Relaxed structures: Fm-3m Ni(100) on Pm-3m SrTiO3(100)

5 cells of Ni(100) on 2 of SrTiO3(100), with [031] along [011]; the film is strained by +0.6% and +0.6% in the plane and −0.7% along its normal. The learned potential PET-MAD placed the film on the substrate, for up to three pairs of terminations. DFT then relaxed up to 6 Å on each side of the interface, with the rest of the substrate held and the rest of the film rigid, and the same atoms of each slab alone.

The interface (Ni35O30Sr10Ti10), relaxed in r2SCAN+rVV10:
85
Lattice="3.902 3.902 0 -3.902 3.902 0 0 0 43.2" pbc="T T F"
O 1.948 1.948 6.666
O 1.948 5.85 6.666
Sr -3.898 3.904 6.874
Sr 0.004 3.904 6.874
O -0.001 1.949 8.612
Ti -1.95 1.952 8.566
Ti 1.952 1.952 8.566
O -1.952 3.9 8.611
O 1.95 3.9 8.611
O -0.001 5.851 8.612
O 1.95 1.949 10.577
Sr -3.9 3.903 10.62
Sr 0.002 3.903 10.62
O 1.95 5.851 10.577
Ti -1.951 1.951 12.512
O 0 1.951 12.512
Ti 1.951 1.951 12.512
O -1.951 3.902 12.512
O 1.951 3.902 12.512
O 0 5.853 12.512
Sr 0 0 14.463
O -1.951 1.951 14.463
O 1.951 1.951 14.463
Sr 0 3.902 14.463
Ti -1.951 1.951 16.414
O 0 1.951 16.414
Ti 1.951 1.951 16.414
O -1.951 3.902 16.414
O 1.951 3.902 16.414
O 0 5.853 16.414
Sr 0 0 18.365
O -1.951 1.951 18.365
O 1.951 1.951 18.365
Sr 0 3.902 18.365
Ti 1.946 1.949 20.299
O 0.004 2.031 20.311
O -2.026 3.902 20.311
O 2.034 3.903 20.313
O 0.004 5.774 20.312
Ti 1.946 5.851 20.315
Sr -0.001 0.001 22.241
Sr 0.001 3.9 22.241
O -1.945 1.954 22.282
O -1.947 5.852 22.258
O 0.018 1.581 24.227
Ti -1.949 1.951 24.245
O -1.571 3.915 24.228
O 1.587 3.893 24.223
Ti -1.947 5.852 24.171
O -0.004 6.227 24.225
Ni 0.302 1.255 26.125
Ni 1.265 3.616 26.123
Ni -1.237 4.197 26.125
Ni -0.278 6.557 26.124
Ni -1.937 1.956 26.579
Ni -1.937 5.858 27.872
Ni -0.307 2.774 27.955
Ni -2.755 3.585 27.955
Ni 2.783 4.229 27.955
Ni 0.337 5.04 27.954
Ni -1.936 1.956 29.631
Ni 0.409 1.184 29.666
Ni 1.194 3.513 29.666
Ni -1.164 4.301 29.665
Ni -0.379 6.63 29.665
Ni -0.375 2.737 31.375
Ni -2.716 3.517 31.375
Ni 2.746 4.297 31.375
Ni 0.405 5.078 31.375
Ni -1.936 5.858 31.375
Ni 0.405 1.176 33.099
Ni -1.936 1.956 33.099
Ni 1.186 3.517 33.099
Ni -1.156 4.297 33.099
Ni -0.375 6.639 33.099
Ni -0.375 2.737 34.821
Ni -2.716 3.517 34.821
Ni 2.746 4.297 34.821
Ni 0.405 5.078 34.821
Ni -1.936 5.858 34.821
Ni 0.405 1.176 36.544
Ni -1.936 1.956 36.544
Ni 1.186 3.517 36.544
Ni -1.156 4.297 36.544
Ni -0.375 6.639 36.544

The strained slab of Fm-3m Ni(100) alone (Ni35), relaxed in r2SCAN+rVV10:
35
Lattice="3.902 3.902 0 -3.902 3.902 0 0 0 24" pbc="T T F"
Ni 0.407 1.179 6.881
Ni -1.934 1.959 6.881
Ni 1.188 3.52 6.881
Ni -1.153 4.301 6.881
Ni -0.373 6.642 6.881
Ni -0.373 2.74 8.539
Ni -2.714 3.52 8.539
Ni 2.748 4.301 8.539
Ni 0.407 5.081 8.539
Ni -1.934 5.861 8.539
Ni 0.407 1.179 10.278
Ni -1.934 1.959 10.278
Ni 1.188 3.52 10.278
Ni -1.153 4.301 10.278
Ni -0.373 6.642 10.278
Ni -0.373 2.74 12
Ni -2.714 3.52 12
Ni 2.748 4.301 12
Ni 0.407 5.081 12
Ni -1.934 5.861 12
Ni 0.407 1.179 13.723
Ni -1.934 1.959 13.723
Ni 1.188 3.52 13.723
Ni -1.153 4.301 13.723
Ni -0.373 6.642 13.723
Ni -0.373 2.74 15.446
Ni -2.714 3.52 15.446
Ni 2.748 4.301 15.446
Ni 0.407 5.081 15.446
Ni -1.934 5.861 15.446
Ni 0.407 1.179 17.169
Ni -1.934 1.959 17.169
Ni 1.188 3.52 17.169
Ni -1.153 4.301 17.169
Ni -0.373 6.642 17.169

The interface (Ni35O30Sr10Ti10), relaxed in r2SCAN+rVV10:
85
Lattice="3.902 3.902 0 -3.902 3.902 0 0 0 44.8" pbc="T T F"
O 0.046 1.98 7.292
O -1.913 3.937 7.286
O 1.989 3.937 7.286
O 0.046 5.881 7.292
Ti 1.89 1.905 7.38
Ti 1.89 5.806 7.38
Sr -0.035 3.886 9.12
Sr 3.867 3.886 9.12
O -1.932 1.957 9.22
O -1.932 5.859 9.22
Ti 1.908 1.948 11.188
O 0.022 1.952 11.17
O -1.923 3.902 11.171
O 1.979 3.902 11.171
Ti 1.908 5.85 11.188
O 0.022 5.854 11.17
Sr 0 0 13.11
O -1.951 1.951 13.11
O 1.951 1.951 13.11
Sr 0 3.902 13.11
Ti -1.951 1.951 15.061
O 0 1.951 15.061
Ti 1.951 1.951 15.061
O -1.951 3.902 15.061
O 1.951 3.902 15.061
O 0 5.853 15.061
Sr 0 0 17.012
O -1.951 1.951 17.012
O 1.951 1.951 17.012
Sr 0 3.902 17.012
Ti -1.951 1.951 18.963
O 0 1.951 18.963
Ti 1.951 1.951 18.963
O -1.951 3.902 18.963
O 1.951 3.902 18.963
O 0 5.853 18.963
Sr 0.004 0.008 20.872
O 1.903 1.933 20.909
O -1.905 1.97 20.909
Sr -0.005 3.894 20.872
O -0.002 5.854 22.73
O 1.949 3.902 22.8
O -0.002 1.951 22.943
O -1.953 3.902 22.891
Ti 1.929 5.84 22.886
Ti -1.932 5.867 22.886
Sr -3.881 3.904 24.594
Sr -0.026 3.901 24.594
O 1.745 5.764 24.825
O -1.75 5.943 24.825
Ni 1.438 5.521 26.784
Ni -1.45 6.186 26.784
Ni -0.332 0.778 27.314
Ni 0.317 3.122 27.314
Ni -1.958 3.902 27.29
Ni 1.943 3.902 28.805
Ni -0.377 4.75 28.796
Ni 0.362 6.954 28.796
Ni 1.209 1.587 28.884
Ni -1.224 2.315 28.884
Ni -0.398 0.769 30.558
Ni 0.383 3.132 30.558
Ni -1.959 3.901 30.552
Ni 1.155 5.453 30.578
Ni -1.17 6.252 30.578
Ni 1.163 1.56 32.279
Ni -1.178 2.341 32.279
Ni 1.943 3.901 32.279
Ni -0.398 4.682 32.279
Ni 0.382 7.023 32.279
Ni -0.398 0.78 34.002
Ni 0.383 3.121 34.002
Ni -1.959 3.901 34.002
Ni 1.163 5.462 34.002
Ni -1.178 6.242 34.002
Ni 1.163 1.56 35.725
Ni -1.178 2.341 35.725
Ni 1.943 3.901 35.725
Ni -0.398 4.682 35.725
Ni 0.382 7.023 35.725
Ni -0.398 0.78 37.448
Ni 0.383 3.121 37.448
Ni -1.959 3.901 37.448
Ni 1.163 5.462 37.448
Ni -1.178 6.242 37.448
